Relaxed crystal structures

Ti6O (P-31m), no spin, relaxed in r2SCAN:
{"group": "P-31m", "cell": {"a": 5.103, "c": 4.727}, "sites": [["Ti", "6k", 0.3305, 0, 0.2604], ["O", "1a", 0, 0, 0]]}

Ti6N (P-31m), no spin, relaxed in r2SCAN:
{"group": "P-31m", "cell": {"a": 5.115, "c": 4.752}, "sites": [["Ti", "6k", 0.3269, 0, 0.2589], ["N", "1a", 0, 0, 0]]}

AlTi3N2 (P63/mmc), no spin, relaxed in r2SCAN:
{"group": "P6_3/mmc", "cell": {"a": 2.981, "c": 18.477}, "sites": [["Al", "2b", 0, 0, 0.25], ["Ti", "2a", 0, 0, 0], ["Ti", "4f", "1/3", "2/3", 0.1294], ["N", "4f", "1/3", "2/3", 0.5673]]}

Al3Ti9N6H (P-31m), no spin, relaxed in r2SCAN:
{"group": "P-31m", "cell": {"a": 5.147, "c": 18.715}, "sites": [["Ti", "1a", 0, 0, 0], ["Ti", "2c", "1/3", "2/3", 0], ["Ti", "1b", 0, 0, 0.5], ["Ti", "2d", "1/3", "2/3", 0.5], ["Al", "2e", 0, 0, 0.2582], ["Al", "4h", "1/3", "2/3", 0.2506], ["Ti", "6k", 0.3365, 0, 0.1298], ["Ti", "6k", 0.335, 0, 0.3713], ["N", "6k", 0.6665, 0, 0.0655], ["N", "6k", 0.6674, 0, 0.4338], ["H", "2e", 0, 0, 0.1657]]}

Ga3Ti9N6H (P-31m), no spin, relaxed in r2SCAN:
{"group": "P-31m", "cell": {"a": 5.171, "c": 18.439}, "sites": [["Ti", "1a", 0, 0, 0], ["Ti", "2c", "1/3", "2/3", 0], ["Ti", "1b", 0, 0, 0.5], ["Ti", "2d", "1/3", "2/3", 0.5], ["Ga", "2e", 0, 0, 0.2612], ["Ga", "4h", "1/3", "2/3", 0.2505], ["Ti", "6k", 0.3362, 0, 0.1309], ["Ti", "6k", 0.3364, 0, 0.3704], ["N", "6k", 0.666, 0, 0.0665], ["N", "6k", 0.668, 0, 0.4328], ["H", "2e", 0, 0, 0.1675]]}

GaTi3N2 (P63/mmc), relaxed in OFR2:
{"group": "P6_3/mmc", "cell": {"a": 2.99, "c": 18.009}, "sites": [["Ga", "2b", 0, 0, 0.25], ["Ti", "2a", 0, 0, 0], ["Ti", "4f", "1/3", "2/3", 0.1309], ["N", "4f", "1/3", "2/3", 0.5688]]}
